Relaxed surfaces of Li3AgZn (R3m)

Miller indices refer to the conventional cell with roughly a = 4.5 Å, c = 13.6 Å. A slab's termination, or an adsorbate's site, needn't be the most stable one. Unless it was free, the lattice is the bulk crystal's, which may come from another functional.

A (0001) slab (2 Ag, 6 Li and 2 Zn atoms), relaxed in RPBE with the first 6 atoms held:
10
Lattice="4.5641 0 0 -2.2821 3.9527 0 0 0 22.7008" pbc="T T F"
Li 0 0 5.897
Zn 2.282 1.318 6.935
Ag 0 2.635 7.562
Li 0 0 8.661
Li 2.282 1.318 9.596
Li 0 2.635 10.605
Zn 0 0 11.537
Ag 2.282 1.318 12.477
Li 0 2.635 13.188
Li 0 0 14.243

A (0001) slab with N added as an adsorbate (6 Ag, 18 Li, 1 N and 6 Zn atoms), relaxed in RPBE with the first 18 atoms held:
31
Lattice="0 7.9053 0 -6.8462 3.9527 0 0 0 22.7008" pbc="T T F"
Li 0 0 5.897
Li -2.282 3.953 5.897
Li -4.564 7.905 5.897
Zn -2.282 1.318 6.935
Zn -4.564 5.27 6.935
Zn 0 5.27 6.935
Ag -4.564 2.635 7.562
Ag 0 2.635 7.562
Ag -2.282 6.588 7.562
Li 0 0 8.661
Li -2.282 3.953 8.661
Li -4.564 7.905 8.661
Li -2.282 1.318 9.596
Li -4.564 5.27 9.596
Li 0 5.27 9.596
Li -4.564 2.635 10.605
Li 0 2.635 10.605
Li -2.282 6.588 10.605
Zn -2.246 3.932 11.619
Zn -4.564 7.947 11.619
Zn -0.036 7.885 11.619
Ag -4.564 5.27 12.244
Ag -2.282 1.318 12.37
Ag 0 5.27 12.37
Li -0.029 2.652 13.313
Li -2.253 6.605 13.313
Li -4.564 10.507 13.313
N -4.564 5.27 14.463
Li -6.194 4.329 14.61
Li -2.934 4.329 14.61
Li -4.564 7.153 14.61

A (0001) slab with N added as an adsorbate (6 Ag, 18 Li, 1 N and 6 Zn atoms), relaxed in RPBE with the first 18 atoms held:
31
Lattice="0 7.9053 0 -6.8462 3.9527 0 0 0 22.7008" pbc="T T F"
Li 0 0 5.977
Li -2.282 3.953 5.977
Li -4.564 7.905 5.977
Li -4.564 2.635 7.011
Li 0 2.635 7.011
Li -2.282 6.588 7.011
Ag -2.282 1.318 7.721
Ag -4.564 5.27 7.721
Ag 0 5.27 7.721
Zn 0 0 8.688
Zn -2.282 3.953 8.688
Zn -4.564 7.905 8.688
Li -4.564 2.635 9.596
Li 0 2.635 9.596
Li -2.282 6.588 9.596
Li -2.282 1.318 10.605
Li -4.564 5.27 10.605
Li 0 5.27 10.605
Li -0.004 7.903 11.556
Li -2.355 3.984 11.838
Li -4.573 7.827 11.838
Ag -0.1 2.596 12.37
Ag -4.648 10.473 12.37
Ag -2.199 6.635 12.479
Zn -0.008 5.143 13.277
Zn -4.495 5.31 13.251
Zn -2.396 9.28 13.277
Li -0.07 7.865 14.398
N -5.33 4.828 14.863
Li -4.143 3.379 15.058
Li -5.992 6.58 15.058

A (0001) slab (6 Ag, 18 Li and 6 Zn atoms), relaxed in RPBE with the first 18 atoms held:
30
Lattice="0 7.9053 0 -6.8462 3.9527 0 0 0 22.7008" pbc="T T F"
Li 0 0 5.897
Li -2.282 3.953 5.897
Li -4.564 7.905 5.897
Zn -2.282 1.318 6.935
Zn -4.564 5.27 6.935
Zn 0 5.27 6.935
Ag -4.564 2.635 7.562
Ag 0 2.635 7.562
Ag -2.282 6.588 7.562
Li 0 0 8.661
Li -2.282 3.953 8.661
Li -4.564 7.905 8.661
Li -2.282 1.318 9.596
Li -4.564 5.27 9.596
Li 0 5.27 9.596
Li -4.564 2.635 10.605
Li 0 2.635 10.605
Li -2.282 6.588 10.605
Zn -6.841 3.956 11.534
Zn -2.288 3.956 11.534
Zn -4.564 7.899 11.534
Ag -2.282 1.318 12.445
Ag 0 5.27 12.445
Ag -4.564 5.27 12.475
Li -0.013 2.642 13.161
Li -2.269 6.595 13.161
Li -4.564 10.526 13.161
Li -6.825 3.965 14.217
Li -2.304 3.965 14.217
Li -4.564 7.88 14.217

A (0001) slab (3 Ag, 9 Li and 3 Zn atoms), relaxed in r2SCAN with the first 5 atoms held:
15
Lattice="4.4427 0 0 -2.2214 3.8475 0 0 0 27.1401" pbc="T T F"
Li 0 2.565 11.779
Zn 0 0 12.699
Ag 2.221 1.283 13.477
Li 0 2.565 14.444
Li 0 0 15.361
Li 0 0 7.08
Zn 2.221 1.283 8.262
Ag 0 2.565 8.741
Li 0 0 9.798
Li 2.221 1.283 10.848
Li 2.221 1.283 16.256
Zn 0 2.565 17.289
Ag 0 0 18.096
Li 2.221 1.283 18.784
Li 0 2.565 19.933

A (0001) slab (3 Ag, 9 Li and 3 Zn atoms), relaxed in r2SCAN with the first 5 atoms held:
15
Lattice="4.4427 0 0 -2.2214 3.8475 0 0 0 27.2199" pbc="T T F"
Li 0 2.565 11.779
Li 0 0 12.776
Zn 2.221 1.283 13.696
Ag 0 2.565 14.474
Li 0 0 15.441
Li 0 0 7.225
Li 2.221 1.283 8.468
Zn 0 2.565 9.11
Ag 0 0 9.867
Li 2.221 1.283 10.96
Li 2.221 1.283 16.294
Li 0 2.565 17.424
Zn 0 0 18.468
Ag 2.221 1.283 18.883
Li 0 2.565 20.14

A (01-12) slab (5 Ag, 15 Li and 5 Zn atoms), relaxed in r2SCAN with the first 11 atoms held:
25
Lattice="4.4427 0 0 0 5.2485 0 0 0 30.5129" pbc="T T F"
Zn 2.221 2.514 11.942
Li 0 1.084 12.611
Li 2.221 4.836 13.243
Li 0 3.409 13.913
Ag 2.221 1.939 14.56
Zn 0 0.634 15.299
Li 2.221 4.452 15.968
Li 0 2.956 16.599
Li 2.221 1.529 17.27
Ag 0 0.058 17.916
Zn 2.221 4.002 18.655
Li 0 1.899 7.111
Ag 2.221 0.388 8.082
Zn 0 4.379 8.634
Li 2.221 2.942 9.087
Li 0 1.493 9.856
Li 2.221 0.001 10.654
Ag 0 3.81 11.236
Li 0 2.565 19.167
Li 2.221 1.108 19.968
Li 0 4.804 20.59
Ag 2.221 3.443 21.388
Zn 0 1.99 21.685
Li 2.221 0.942 22.751
Li 0 4.079 23.214

A (01-15) slab (6 Ag, 18 Li and 6 Zn atoms), relaxed in r2SCAN with the first 10 atoms held:
30
Lattice="4.4427 0 0 2.2214 7.8796 0 0 0 25.6918" pbc="T T F"
Ag 2.221 3.17 11.672
Li 4.443 4.776 11.714
Li 2.221 6.352 11.715
Li 2.221 0.096 11.78
Zn 4.443 1.675 11.784
Ag 4.443 0.039 13.908
Li 2.221 1.645 13.949
Li 4.443 3.221 13.95
Li 2.221 4.844 14.016
Zn 4.443 6.423 14.02
Li 2.211 2.841 6.86
Li 2.212 6.535 7.203
Li 4.432 4.623 7.39
Zn 2.211 0.117 7.49
Ag 4.432 1.538 7.502
Zn 2.213 4.784 9.421
Ag 4.435 6.275 9.449
Li 2.212 1.741 9.488
Li 4.435 3.245 9.628
Li 6.657 7.863 9.6
Li 2.237 0.026 16.099
Li 2.235 6.383 16.137
Li 4.456 1.804 16.165
Zn 2.234 3.336 16.19
Ag 4.456 4.814 16.308
Ag 2.242 1.593 18.124
Zn 4.464 0.174 18.251
Li 2.243 4.892 18.312
Li 4.463 3.03 18.627
Li 4.464 6.69 18.65

A (10-11) slab (4 Ag, 12 Li and 4 Zn atoms), relaxed in r2SCAN with the first 8 atoms held:
20
Lattice="4.4427 0 0 -2.2214 4.7552 0 0 0 28.5009" pbc="T T F"
Ag 2.221 3.611 11.682
Li 2.221 1.016 12.409
Zn 0 3.208 13.127
Li 0 0.479 13.891
Li 2.221 2.668 14.61
Ag 0 4.649 15.387
Li 0 2.054 16.114
Zn 2.221 4.246 16.832
Li 2.221 1.484 6.897
Ag 0 2.706 8.089
Li 2.221 4.692 8.333
Zn 2.221 2.234 9.436
Li 0 4.292 10.178
Li 0 1.598 10.849
Li 2.221 1.527 17.623
Li 0 3.602 18.318
Ag 0 0.901 19.076
Li 2.221 3.18 20.112
Zn 2.221 0.457 20.406
Li 0 1.71 21.599

A (20-25) slab (7 Ag, 21 Li and 7 Zn atoms), relaxed in r2SCAN with the first 15 atoms held:
35
Lattice="4.4427 0 0 -2.2214 11.1798 0 0 0 23.9344" pbc="T T F"
Zn 2.221 2.288 10.352
Li 0 4.452 10.402
Li 2.221 6.756 10.354
Ag 0 8.882 10.431
Li 2.221 11.161 10.401
Li 0 2.269 11.93
Zn 2.221 8.981 11.928
Ag 2.221 4.396 12.007
Li 0 6.675 11.977
Li 0 11.146 11.977
Zn 0 4.495 13.503
Li 0 8.963 13.506
Li 2.221 2.188 13.553
Li 2.221 6.659 13.553
Ag 2.221 11.089 13.583
Li -0.003 8.902 6.847
Li 2.221 2.016 6.991
Li 0.001 4.806 6.951
Zn 0 0.082 7.359
Ag 2.221 6.681 7.406
Ag 0 2.272 8.764
Li 2.221 4.369 8.781
Zn 0 6.818 8.784
Li 2.222 8.949 8.789
Li 0 11.172 8.852
Li 0 2.241 15.062
Li 2.221 4.452 15.1
Ag -0.001 6.543 15.192
Li 2.221 9.008 15.166
Zn 0 11.09 15.158
Ag 2.222 2.139 16.549
Zn 2.22 6.731 16.525
Li 0 0.215 16.919
Li -0.001 8.63 16.995
Li 0.002 4.457 17.055
